Relaxed point defects in Li3Ga7N8 (Pmc21)

Each is one defect in a periodic cell, named by the atoms that it adds and removes. Nearby atoms may have rearranged, and its site needn't be the most stable one. Unless it was free, the lattice is the bulk crystal's, which may come from another functional.

One interstitial Ga atom (Ga57Li24N64, charge +2, atomic moments summing to 0.7 μB), loosely relaxed in r2SCAN:
145
Lattice="6.4044 -5.593 0 -6.4044 -5.593 0 0 0 -21.8648" pbc="T T T"
Li 0 -11.172 -21.855
Ga -1.6 -8.305 -21.73
Ga 1.601 -8.305 -21.73
Ga -1.601 -2.705 -21.709
Ga 1.602 -2.705 -21.709
Li -4.795 -6.33 -20.038
Li -1.597 -6.345 -20.043
Li 1.598 -6.345 -20.043
Li 4.796 -6.331 -20.038
Li 0.001 -3.876 -19.953
Li 0.001 -9.448 -19.942
Li -3.21 -3.864 -19.948
Li 3.211 -3.864 -19.948
N -1.6 -8.432 -18.852
N 1.601 -8.432 -18.852
N -1.603 -2.84 -18.872
N 1.604 -2.84 -18.872
N -3.205 -5.606 -18.793
N 0 -5.605 -18.798
N 3.206 -5.606 -18.793
N 0.001 -0.011 -18.783
Ga -3.203 -7.476 -18.154
Ga 0.001 -7.473 -18.151
Ga 3.204 -7.476 -18.154
Ga 0 -1.89 -18.166
Ga -4.801 -4.685 -18.066
Ga -1.602 -4.689 -18.079
Ga 1.603 -4.689 -18.079
Ga 4.802 -4.686 -18.067
N -3.203 -7.489 -16.174
N 0.001 -7.478 -16.172
N 3.204 -7.489 -16.174
N 0.001 -1.911 -16.185
N -4.8 -4.697 -16.113
N -1.604 -4.699 -16.133
N 1.605 -4.698 -16.133
N 4.801 -4.697 -16.113
Ga -1.596 -8.415 -15.574
Ga 1.597 -8.415 -15.574
Ga -1.605 -2.841 -15.575
Ga 1.605 -2.841 -15.574
Ga 0.001 -0.064 -15.558
Ga -3.193 -5.644 -15.524
Ga 0.001 -5.624 -15.525
Ga 3.194 -5.644 -15.524
N -1.588 -8.429 -13.603
N 1.589 -8.429 -13.602
N -1.613 -2.878 -13.611
N 1.614 -2.878 -13.61
N 0.001 -0.098 -13.571
N -3.204 -5.664 -13.525
N 3.206 -5.664 -13.526
N 0.001 -5.614 -13.544
Ga -3.209 -7.56 -12.991
Ga 3.211 -7.559 -12.992
Ga 0 -7.469 -12.989
Ga -4.811 -4.675 -13.018
Ga 4.813 -4.675 -13.017
Ga 0.001 -2.022 -13.032
Ga -1.602 -4.697 -12.883
Ga 1.604 -4.697 -12.883
Li 0.001 -0.206 -11.623
Li -3.252 -5.733 -11.356
Li 3.253 -5.733 -11.358
N -3.19 -7.563 -10.994
N 3.192 -7.562 -10.994
N 0.001 -7.442 -11.022
Li 0.001 -5.548 -10.992
N -4.887 -4.711 -10.997
N 4.889 -4.711 -10.997
N 0.001 -1.954 -10.998
N -1.722 -4.699 -10.921
N 1.723 -4.699 -10.921
Ga -1.553 -8.417 -10.654
Ga 1.555 -8.417 -10.658
Ga -1.602 -2.884 -10.596
Ga 1.603 -2.884 -10.597
Ga 0.001 -10.34 -9.72
Li -3.522 -4.66 -9.618
Li 3.522 -4.663 -9.62
Li 0.002 -7.278 -8.971
Li -3.156 -7.219 -9.021
Li 3.156 -7.22 -9.02
Li -1.408 -4.914 -9.041
Li 1.409 -4.913 -9.04
Li 0.001 -1.76 -8.974
N -1.603 -2.726 -8.088
N 1.604 -2.726 -8.088
N -1.63 -8.261 -7.998
N 1.631 -8.261 -7.997
N 0 -11.165 -7.938
N -3.15 -5.522 -7.899
N 3.151 -5.522 -7.899
N 0 -5.552 -7.846
Ga 0.001 -9.223 -7.285
Ga -4.757 -6.431 -7.213
Ga 4.758 -6.431 -7.213
Ga -3.207 -3.654 -7.223
Ga 0 -3.658 -7.219
Ga 3.208 -3.654 -7.224
Ga -1.602 -6.456 -7.098
Ga 1.603 -6.456 -7.098
N 0 -9.265 -5.339
N -4.798 -6.473 -5.294
N 4.799 -6.473 -5.294
N -3.199 -3.668 -5.293
N 0.001 -3.662 -5.295
N 3.2 -3.668 -5.294
N -1.6 -6.477 -5.206
N 1.601 -6.478 -5.205
Ga 0 -11.127 -4.646
Ga -1.596 -8.345 -4.612
Ga 1.596 -8.346 -4.612
Ga -3.209 -5.529 -4.603
Ga 0.001 -5.524 -4.59
Ga 3.21 -5.529 -4.603
Ga -1.602 -2.732 -4.625
Ga 1.603 -2.732 -4.625
N 0 -11.141 -2.711
N -1.599 -8.355 -2.68
N 1.6 -8.355 -2.68
N -3.207 -5.544 -2.678
N 0 -5.538 -2.667
N 3.208 -5.544 -2.678
N -1.6 -2.75 -2.691
N 1.601 -2.75 -2.692
Ga 0.001 -9.307 -2.061
Ga -3.196 -3.702 -2.057
Ga 0.001 -3.695 -2.054
Ga 3.197 -3.702 -2.057
Ga -4.808 -6.472 -1.99
Ga -1.603 -6.474 -1.992
Ga 1.603 -6.474 -1.992
Ga 4.809 -6.472 -1.99
N 0.001 -9.284 -0.075
N -4.804 -6.498 -0.084
N -1.601 -6.504 -0.085
N 1.602 -6.504 -0.085
N 4.805 -6.498 -0.084
N -3.199 -3.684 -0.073
N 0.001 -3.68 -0.072
N 3.2 -3.684 -0.073
Li -3.2 -5.577 -0.013
Li 0 -5.576 -0.026
Li 3.201 -5.577 -0.013

N in place of one Li atom (Ga56Li23N65, charge +2), loosely relaxed in r2SCAN:
144
Lattice="6.4044 -5.593 0 -6.4044 -5.593 0 0 0 -21.8648" pbc="T T T"
Ga -1.591 -8.252 -21.582
Ga 1.583 -8.253 -21.587
Ga -1.578 -2.879 -21.395
Ga 1.571 -2.878 -21.389
Li -0.004 -9.558 -19.998
Li -1.652 -6.262 -20.043
Li 1.648 -6.263 -20.044
Li -4.861 -6.32 -19.923
Li 4.843 -6.33 -19.917
Li -0.003 -3.994 -19.887
Li -3.295 -3.913 -19.917
Li 3.288 -3.923 -19.92
N -1.607 -2.837 -19.059
N 1.599 -2.838 -19.061
N -1.601 -8.432 -18.98
N 1.593 -8.432 -18.976
N -3.232 -5.605 -18.851
N -0.004 -5.613 -18.839
N 3.223 -5.606 -18.847
N -0.004 -0.018 -18.82
Ga -3.186 -7.479 -18.198
Ga -0.004 -7.485 -18.202
Ga 3.177 -7.48 -18.194
Ga -0.004 -1.895 -18.19
Ga -4.823 -4.669 -18.067
Ga -1.619 -4.699 -18.095
Ga 1.61 -4.701 -18.095
Ga 4.815 -4.669 -18.067
N -3.211 -7.48 -16.261
N -0.005 -7.476 -16.255
N 3.202 -7.48 -16.259
N -0.005 -1.896 -16.262
N -4.811 -4.664 -16.174
N -1.612 -4.662 -16.199
N 1.602 -4.662 -16.199
N 4.802 -4.664 -16.174
Ga -1.603 -8.394 -15.557
Ga 1.594 -8.393 -15.557
Ga -3.211 -5.619 -15.556
Ga -0.005 -5.618 -15.568
Ga 3.201 -5.618 -15.555
Ga -1.608 -2.809 -15.558
Ga 1.6 -2.808 -15.559
Ga -0.005 -0.029 -15.549
N -1.606 -8.397 -13.628
N 1.597 -8.396 -13.628
N -3.206 -5.615 -13.632
N -0.004 -5.61 -13.64
N 3.197 -5.614 -13.632
N -1.605 -2.806 -13.631
N 1.597 -2.805 -13.632
N -0.004 -0.024 -13.627
Ga -3.207 -7.453 -12.991
Ga -0.005 -7.45 -12.995
Ga 3.197 -7.454 -12.992
Ga -0.004 -1.863 -12.991
Ga -4.806 -4.683 -12.935
Ga -1.605 -4.685 -12.937
Ga 1.596 -4.683 -12.936
Ga 4.798 -4.683 -12.935
N -3.207 -7.483 -11.014
N -0.005 -7.481 -11.017
N 3.197 -7.483 -11.014
Li 6.401 -5.59 -10.953
N -4.808 -4.664 -11.031
N -1.605 -4.666 -11.033
N 1.597 -4.665 -11.032
N 4.799 -4.664 -11.031
N -0.005 -1.892 -11.013
Li -3.207 -5.589 -10.946
Li -0.004 -5.587 -10.948
Li 3.198 -5.589 -10.95
Ga -1.605 -8.459 -10.78
Ga 1.595 -8.458 -10.779
Ga -1.607 -2.867 -10.784
Ga 1.597 -2.866 -10.779
Li -4.804 -4.844 -9.121
Li -1.606 -4.839 -9.117
Li 1.599 -4.841 -9.117
Li 4.795 -4.846 -9.121
Li -3.196 -7.309 -9.029
Li -0.005 -7.293 -9.034
Li 3.191 -7.309 -9.029
Li -0.007 -1.72 -9.025
N -1.61 -8.342 -7.972
N 1.601 -8.343 -7.973
N -1.605 -2.76 -7.955
N 1.597 -2.76 -7.957
N -0.004 -11.176 -7.863
N -3.204 -5.581 -7.873
N -0.004 -5.583 -7.871
N 3.197 -5.581 -7.871
Ga -0.004 -9.286 -7.26
Ga -4.799 -6.51 -7.16
Ga 4.791 -6.511 -7.158
Ga -3.211 -3.707 -7.237
Ga -0.004 -3.713 -7.235
Ga 3.202 -3.706 -7.238
Ga -1.603 -6.503 -7.147
Ga 1.595 -6.503 -7.147
N -0.004 -9.267 -5.294
N -3.208 -3.7 -5.255
N -0.003 -3.713 -5.254
N 3.201 -3.7 -5.256
N -4.796 -6.512 -5.214
N -1.605 -6.503 -5.202
N 1.598 -6.505 -5.202
N 4.789 -6.511 -5.213
Ga -0.002 -11.119 -4.717
Ga -1.601 -8.365 -4.608
Ga 1.593 -8.366 -4.607
Ga -0.003 -5.566 -4.592
Ga -3.196 -5.549 -4.622
Ga 3.187 -5.547 -4.623
Ga -1.601 -2.788 -4.64
Ga 1.594 -2.788 -4.639
N -0.002 -11.12 -2.778
N -1.6 -8.355 -2.65
N 1.593 -8.357 -2.649
N -0.003 -5.557 -2.626
N -3.214 -5.528 -2.622
N 3.207 -5.528 -2.622
N -1.589 -2.761 -2.643
N 1.584 -2.761 -2.643
Ga -4.83 -6.48 -2.227
Ga 4.825 -6.478 -2.237
Ga -0.005 -9.309 -1.993
Ga -1.611 -6.496 -1.97
Ga 1.605 -6.498 -1.971
Ga -3.209 -3.658 -2.019
Ga -0.002 -3.724 -2.001
Ga 3.204 -3.657 -2.019
N -0.007 -0.528 -0.314
N -1.732 -6.462 -0.061
N 1.727 -6.463 -0.061
Li -3.382 -5.563 -0.101
Li 3.378 -5.565 -0.117
N -0.005 -9.195 -0.037
N -5.209 -6.6 -0.035
N 5.199 -6.597 -0.03
Li -0.003 -5.663 -0.012
N -0.004 -3.754 -0.014
N -3.213 -3.636 -0.027
N 3.205 -3.636 -0.027

N in place of one Li atom (Ga56Li23N65, charge -2), loosely relaxed in r2SCAN:
144
Lattice="6.4044 -5.593 0 -6.4044 -5.593 0 0 0 -21.8648" pbc="T T T"
Li 3.172 -5.64 -21.753
Li -3.176 -5.64 -21.746
Li -0.001 -5.624 -21.717
Ga -1.623 -2.683 -21.558
Ga 1.62 -2.681 -21.56
Ga -1.49 -8.44 -21.497
Ga 1.486 -8.441 -21.498
N -0.003 -9.649 -20.884
Li -5.21 -5.665 -20.313
Li 5.199 -5.668 -20.308
Li -1.649 -6.414 -19.958
Li 1.649 -6.415 -19.959
Li 0.002 -3.862 -19.893
Li -3.201 -3.802 -19.867
Li 3.197 -3.805 -19.869
N -1.579 -2.83 -18.892
N 1.581 -2.831 -18.891
N -1.689 -8.308 -18.76
N 1.69 -8.309 -18.762
N 0.001 -5.582 -18.789
N -3.231 -5.527 -18.789
N 3.234 -5.528 -18.789
N -6.404 -5.592 -18.627
Ga 0.001 -7.484 -18.188
Ga 0.001 -1.853 -18.168
Ga -3.284 -7.385 -18.148
Ga 3.285 -7.386 -18.149
Ga -1.606 -4.66 -18.072
Ga 1.609 -4.661 -18.071
Ga -4.837 -4.575 -18.084
Ga 4.839 -4.573 -18.084
N -3.238 -7.42 -16.16
N 0 -7.432 -16.181
N 3.241 -7.419 -16.16
N 0.001 -1.867 -16.167
N -4.8 -4.615 -16.121
N -1.604 -4.641 -16.127
N 1.605 -4.639 -16.127
N 4.803 -4.618 -16.121
Ga 0.002 -11.176 -15.564
Ga -1.611 -8.349 -15.567
Ga 1.613 -8.347 -15.568
Ga -3.218 -5.573 -15.527
Ga 0.002 -5.589 -15.539
Ga 3.219 -5.572 -15.528
Ga -1.59 -2.781 -15.53
Ga 1.594 -2.78 -15.529
N -1.604 -8.377 -13.591
N 1.607 -8.376 -13.593
N -3.2 -5.591 -13.573
N 0.001 -5.594 -13.581
N 3.202 -5.591 -13.573
N -1.598 -2.795 -13.571
N 1.599 -2.795 -13.57
N 0.001 -0.007 -13.592
Ga -3.203 -7.44 -12.979
Ga 0.001 -7.442 -12.988
Ga 3.205 -7.44 -12.979
Ga 0 -1.845 -12.972
Ga -4.807 -4.662 -12.93
Ga -1.598 -4.668 -12.909
Ga 1.6 -4.668 -12.909
Ga 4.809 -4.663 -12.929
Li 0.001 -11.182 -10.954
N -3.201 -7.484 -10.988
N 0.001 -7.483 -10.994
N 3.203 -7.484 -10.988
N -4.805 -4.664 -11.014
N -1.599 -4.664 -10.999
N 1.601 -4.664 -10.999
N 4.806 -4.664 -11.014
N 0.001 -1.888 -10.982
Li -3.202 -5.587 -10.948
Li 0.001 -5.59 -10.94
Li 3.204 -5.587 -10.947
Ga -1.599 -8.46 -10.763
Ga 1.601 -8.46 -10.763
Ga -1.6 -2.866 -10.745
Ga 1.601 -2.866 -10.745
Li -4.804 -4.875 -9.122
Li -1.594 -4.862 -9.113
Li 1.594 -4.861 -9.113
Li 4.805 -4.874 -9.121
Li -3.187 -7.339 -9.027
Li 0 -7.339 -9.024
Li 3.187 -7.339 -9.027
Li 0 -1.751 -9.015
N -1.602 -8.39 -8.005
N 1.602 -8.39 -8.005
N -1.598 -2.806 -8.018
N 1.598 -2.806 -8.018
N -3.2 -5.627 -7.927
N 0 -5.619 -7.918
N 3.199 -5.627 -7.927
N 0 -0.038 -7.896
Ga 0 -9.344 -7.256
Ga -3.197 -3.758 -7.261
Ga 3.197 -3.758 -7.261
Ga -4.787 -6.56 -7.174
Ga 4.787 -6.56 -7.174
Ga -1.597 -6.537 -7.167
Ga 1.597 -6.537 -7.167
Ga 0 -3.754 -7.235
N -0.001 -9.359 -5.31
N -4.779 -6.589 -5.264
N -1.594 -6.553 -5.26
N 1.592 -6.553 -5.26
N 4.777 -6.589 -5.265
N -3.188 -3.776 -5.325
N -0.001 -3.767 -5.287
N 3.186 -3.776 -5.324
Ga -1.638 -8.416 -4.667
Ga 1.636 -8.417 -4.667
Ga -0.001 -0.073 -4.682
Ga -3.19 -5.618 -4.59
Ga -0.001 -5.623 -4.561
Ga 3.189 -5.618 -4.59
Ga -1.605 -2.854 -4.596
Ga 1.603 -2.854 -4.596
N -1.643 -8.421 -2.766
N 1.64 -8.422 -2.766
N -0.001 -0.105 -2.781
N -3.182 -5.625 -2.665
N 3.18 -5.625 -2.665
N -1.608 -2.865 -2.672
N 1.605 -2.865 -2.672
N -0.002 -5.635 -2.63
Ga -0.002 -9.4 -2.36
Ga -4.78 -6.58 -2.019
Ga 4.778 -6.581 -2.019
Ga -3.222 -3.777 -1.975
Ga -0.001 -3.777 -1.968
Ga 3.22 -3.776 -1.975
Ga -1.59 -6.604 -1.905
Ga 1.587 -6.604 -1.906
N -0.003 -9.206 -0.565
Li -0.004 -11.111 -0.349
N -4.821 -6.505 -0.136
N 4.817 -6.507 -0.137
N -1.593 -6.618 -0.007
N 1.589 -6.619 -0.008
N -3.215 -3.713 -0.007
N -0.001 -3.681 -0.002
N 3.212 -3.711 -0.008

N in place of one Li atom (Ga56Li23N65, charge +1, atomic moments summing to 0.8 μB), loosely relaxed in r2SCAN:
144
Lattice="6.4044 -5.593 0 -6.4044 -5.593 0 0 0 -21.8648" pbc="T T T"
Ga -1.608 -2.856 -21.595
Ga 1.601 -2.855 -21.598
Ga -1.567 -8.262 -21.523
Ga 1.559 -8.261 -21.523
N -0.004 -0.698 -21.429
Li -0.002 -10.163 -20.388
Li -1.662 -6.217 -20.053
Li 1.652 -6.216 -20.053
Li -4.924 -6.433 -19.948
Li 4.917 -6.43 -19.948
Li -3.244 -3.864 -19.922
Li -0.003 -3.874 -19.912
Li 3.234 -3.864 -19.922
N -1.633 -8.378 -19.004
N 1.624 -8.378 -19.005
N -1.594 -2.784 -19.006
N 1.585 -2.784 -19.004
N -3.23 -5.556 -18.852
N -0.004 -5.566 -18.854
N 3.221 -5.556 -18.852
N -0.005 -11.165 -18.686
Ga -0.005 -7.474 -18.265
Ga -3.202 -7.425 -18.195
Ga 3.193 -7.426 -18.196
Ga -1.61 -4.651 -18.1
Ga 1.601 -4.651 -18.099
Ga -4.825 -4.609 -18.09
Ga 4.815 -4.609 -18.09
Ga -0.004 -1.859 -18.127
N -0.004 -7.444 -16.286
N 3.206 -7.438 -16.251
N -3.215 -7.438 -16.25
N -4.802 -4.617 -16.175
N -1.609 -4.63 -16.193
N 1.599 -4.631 -16.193
N 4.792 -4.617 -16.175
N -0.004 -1.865 -16.205
Ga -0.005 -11.165 -15.567
Ga -1.601 -8.354 -15.57
Ga 1.593 -8.354 -15.57
Ga -3.213 -5.579 -15.559
Ga -0.005 -5.593 -15.576
Ga 3.204 -5.58 -15.559
Ga -1.612 -2.779 -15.547
Ga 1.603 -2.779 -15.546
N -0.004 -11.179 -13.629
N -1.603 -8.368 -13.63
N 1.595 -8.368 -13.63
N -3.205 -5.589 -13.626
N -0.004 -5.59 -13.639
N 3.198 -5.589 -13.627
N -1.609 -2.784 -13.615
N 1.601 -2.784 -13.615
Ga -3.202 -7.43 -12.99
Ga -0.004 -7.428 -12.99
Ga 3.194 -7.43 -12.989
Ga -0.004 -1.834 -12.996
Ga -4.808 -4.655 -12.94
Ga -1.602 -4.665 -12.935
Ga 1.595 -4.666 -12.935
Ga 4.8 -4.655 -12.94
Li -0.004 -11.168 -10.952
N -3.205 -7.469 -11.008
N -0.004 -7.467 -11.009
N 3.198 -7.469 -11.008
N -4.807 -4.651 -11.032
N -1.604 -4.654 -11.028
N 1.596 -4.654 -11.028
N 4.799 -4.651 -11.032
N -0.004 -1.875 -11.012
Li -3.206 -5.576 -10.945
Li -0.004 -5.575 -10.931
Li 3.199 -5.576 -10.944
Ga -1.604 -8.446 -10.771
Ga 1.596 -8.446 -10.77
Ga -1.604 -2.854 -10.785
Ga 1.597 -2.854 -10.785
Li -4.805 -4.852 -9.122
Li 4.798 -4.852 -9.122
Li -1.608 -4.833 -9.113
Li 1.6 -4.833 -9.113
Li -3.203 -7.321 -9.022
Li -0.004 -7.305 -9.024
Li 3.196 -7.321 -9.022
Li -0.003 -1.732 -9.02
N -1.609 -8.357 -7.982
N 1.601 -8.357 -7.982
N -1.605 -2.775 -7.967
N 1.597 -2.775 -7.967
N -3.207 -5.595 -7.887
N -0.003 -5.595 -7.882
N 3.2 -5.595 -7.887
N -0.003 -0.004 -7.877
Ga -0.004 -9.304 -7.257
Ga -4.801 -6.524 -7.156
Ga -1.606 -6.513 -7.15
Ga 4.794 -6.524 -7.156
Ga -3.211 -3.725 -7.238
Ga -0.004 -3.727 -7.23
Ga 3.202 -3.726 -7.237
Ga 1.599 -6.513 -7.15
N -0.004 -9.295 -5.298
N -3.21 -3.729 -5.269
N -0.004 -3.735 -5.26
N 3.202 -3.728 -5.268
N -4.804 -6.534 -5.219
N -1.609 -6.521 -5.214
N 1.601 -6.521 -5.214
N 4.796 -6.534 -5.219
Ga -0.004 -11.146 -4.679
Ga -1.604 -8.383 -4.624
Ga 1.597 -8.383 -4.623
Ga -3.208 -5.578 -4.602
Ga -0.004 -5.59 -4.59
Ga 3.201 -5.578 -4.602
Ga -1.606 -2.81 -4.632
Ga 1.598 -2.81 -4.631
N -0.005 -11.126 -2.738
N -1.605 -8.373 -2.68
N 1.597 -8.373 -2.68
N -1.605 -2.809 -2.662
N 1.596 -2.809 -2.661
N -3.244 -5.582 -2.625
N -0.005 -5.598 -2.63
N 3.236 -5.583 -2.625
Ga -4.884 -6.519 -2.125
Ga 4.876 -6.52 -2.124
Ga -0.004 -9.299 -2.025
Ga -1.629 -6.526 -1.968
Ga 1.62 -6.526 -1.968
Ga -0.005 -3.758 -2.041
Ga -3.239 -3.712 -2.038
Ga 3.23 -3.713 -2.038
N -0.004 -9.193 -0.108
N -5.153 -6.586 -0.144
N 5.145 -6.586 -0.145
N -1.731 -6.478 -0.059
N 1.723 -6.478 -0.059
Li -0.004 -5.664 -0.008
Li -3.395 -5.59 -0.025
Li 3.387 -5.591 -0.024
N -0.004 -3.753 -0.043
N -3.248 -3.664 -0.044
N 3.24 -3.664 -0.045

N in place of one Li atom (Ga56Li23N65, charge -1, atomic moments summing to 0.7 μB), loosely relaxed in r2SCAN:
144
Lattice="6.4044 -5.593 0 -6.4044 -5.593 0 0 0 -21.8648" pbc="T T T"
N -3.184 -3.731 -21.859
N 0 -3.685 -21.861
N 3.184 -3.73 -21.86
Li 3.16 -5.651 -21.751
Li -3.161 -5.652 -21.747
Li 0 -5.623 -21.741
Ga -1.603 -2.685 -21.525
Ga 1.603 -2.685 -21.526
Ga -1.591 -8.426 -21.432
Ga 1.591 -8.426 -21.433
N -0.001 -9.693 -20.912
Li -5.157 -5.719 -20.291
Li 5.151 -5.721 -20.289
Li -1.625 -6.373 -19.964
Li 1.626 -6.373 -19.965
Li 0 -3.88 -19.896
Li -3.152 -3.843 -19.865
Li 3.151 -3.844 -19.866
N -1.678 -8.321 -18.874
N 1.679 -8.321 -18.875
N -1.579 -2.837 -18.928
N 1.579 -2.837 -18.928
N 0 -5.586 -18.806
N -3.227 -5.536 -18.815
N 3.228 -5.536 -18.815
N 0 -0.007 -18.67
Ga 0 -7.486 -18.214
Ga -3.279 -7.396 -18.186
Ga 3.279 -7.396 -18.186
Ga 0 -1.86 -18.185
Ga -1.604 -4.664 -18.074
Ga 1.604 -4.664 -18.074
Ga -4.837 -4.587 -18.109
Ga 4.838 -4.586 -18.108
N -3.232 -7.432 -16.205
N 0.001 -7.449 -16.224
N 3.231 -7.432 -16.206
N -4.802 -4.623 -16.157
N 4.802 -4.621 -16.157
N 0 -1.873 -16.198
N -1.602 -4.646 -16.146
N 1.603 -4.647 -16.146
Ga 0 -11.182 -15.576
Ga -1.611 -8.357 -15.575
Ga 1.612 -8.359 -15.575
Ga 0 -5.601 -15.553
Ga -3.217 -5.583 -15.548
Ga 3.219 -5.583 -15.548
Ga -1.595 -2.784 -15.543
Ga 1.595 -2.785 -15.543
N -1.604 -8.381 -13.611
N 1.605 -8.382 -13.611
N -3.203 -5.599 -13.597
N 0 -5.604 -13.602
N 3.204 -5.598 -13.597
N -1.601 -2.798 -13.589
N 1.602 -2.798 -13.59
N 0 -0.01 -13.612
Ga -3.203 -7.443 -12.986
Ga 0.001 -7.448 -12.992
Ga 3.203 -7.443 -12.986
Ga 0 -1.85 -12.985
Ga -4.807 -4.668 -12.939
Ga -1.599 -4.674 -12.923
Ga 1.6 -4.674 -12.923
Ga 4.808 -4.668 -12.939
Li 0 -11.184 -10.96
N -3.202 -7.484 -10.995
N 0 -7.485 -11
N 3.202 -7.484 -10.995
N -4.805 -4.666 -11.022
N -1.6 -4.666 -11.011
N 1.601 -4.666 -11.011
N 4.806 -4.666 -11.022
N 0 -1.889 -10.993
Li -3.203 -5.589 -10.95
Li 0 -5.592 -10.945
Li 3.204 -5.589 -10.95
Ga -1.601 -8.462 -10.77
Ga 1.601 -8.462 -10.77
Ga -1.6 -2.867 -10.76
Ga 1.6 -2.867 -10.76
Li -4.808 -4.87 -9.117
Li -1.595 -4.861 -9.113
Li 1.595 -4.861 -9.113
Li 4.807 -4.87 -9.117
Li -3.194 -7.335 -9.02
Li 0 -7.338 -9.018
Li 3.194 -7.335 -9.02
Li 0 -1.743 -9.011
N -1.6 -8.382 -7.98
N 1.6 -8.382 -7.98
N -1.598 -2.793 -7.99
N 1.597 -2.793 -7.99
N -3.202 -5.619 -7.904
N 0 -5.611 -7.902
N 3.202 -5.618 -7.904
N 0 -0.026 -7.877
Ga 0 -9.335 -7.23
Ga -1.597 -6.53 -7.153
Ga 1.597 -6.53 -7.153
Ga -3.198 -3.747 -7.247
Ga 0 -3.745 -7.223
Ga 3.198 -3.747 -7.247
Ga -4.794 -6.546 -7.149
Ga 4.794 -6.546 -7.149
N -0.001 -9.342 -5.27
N -3.191 -3.759 -5.3
N 0 -3.757 -5.267
N 3.19 -3.759 -5.3
N -4.79 -6.567 -5.226
N 4.789 -6.567 -5.226
N -1.595 -6.543 -5.236
N 1.595 -6.543 -5.236
Ga -1.635 -8.402 -4.645
Ga 1.635 -8.402 -4.645
Ga -3.19 -5.602 -4.585
Ga 0 -5.611 -4.555
Ga 3.189 -5.602 -4.585
Ga -1.602 -2.84 -4.591
Ga 1.602 -2.84 -4.591
Ga 0 -0.041 -4.633
N -1.638 -8.41 -2.723
N 1.637 -8.41 -2.723
N -1.606 -2.848 -2.658
N 1.605 -2.848 -2.658
N -0.001 -0.05 -2.696
N -3.176 -5.611 -2.649
N -0.001 -5.621 -2.612
N 3.175 -5.611 -2.648
Ga -0.001 -9.34 -2.311
Ga -4.758 -6.576 -2.011
Ga 4.758 -6.576 -2.011
Ga -3.21 -3.768 -1.97
Ga 0 -3.761 -1.966
Ga 3.209 -3.768 -1.97
Ga -1.59 -6.586 -1.908
Ga 1.589 -6.586 -1.908
N 0 -9.223 -0.433
Li -0.001 -0.017 -0.419
N -4.806 -6.512 -0.121
N 4.805 -6.512 -0.121
N -1.576 -6.634 -0.006
N 1.575 -6.634 -0.007
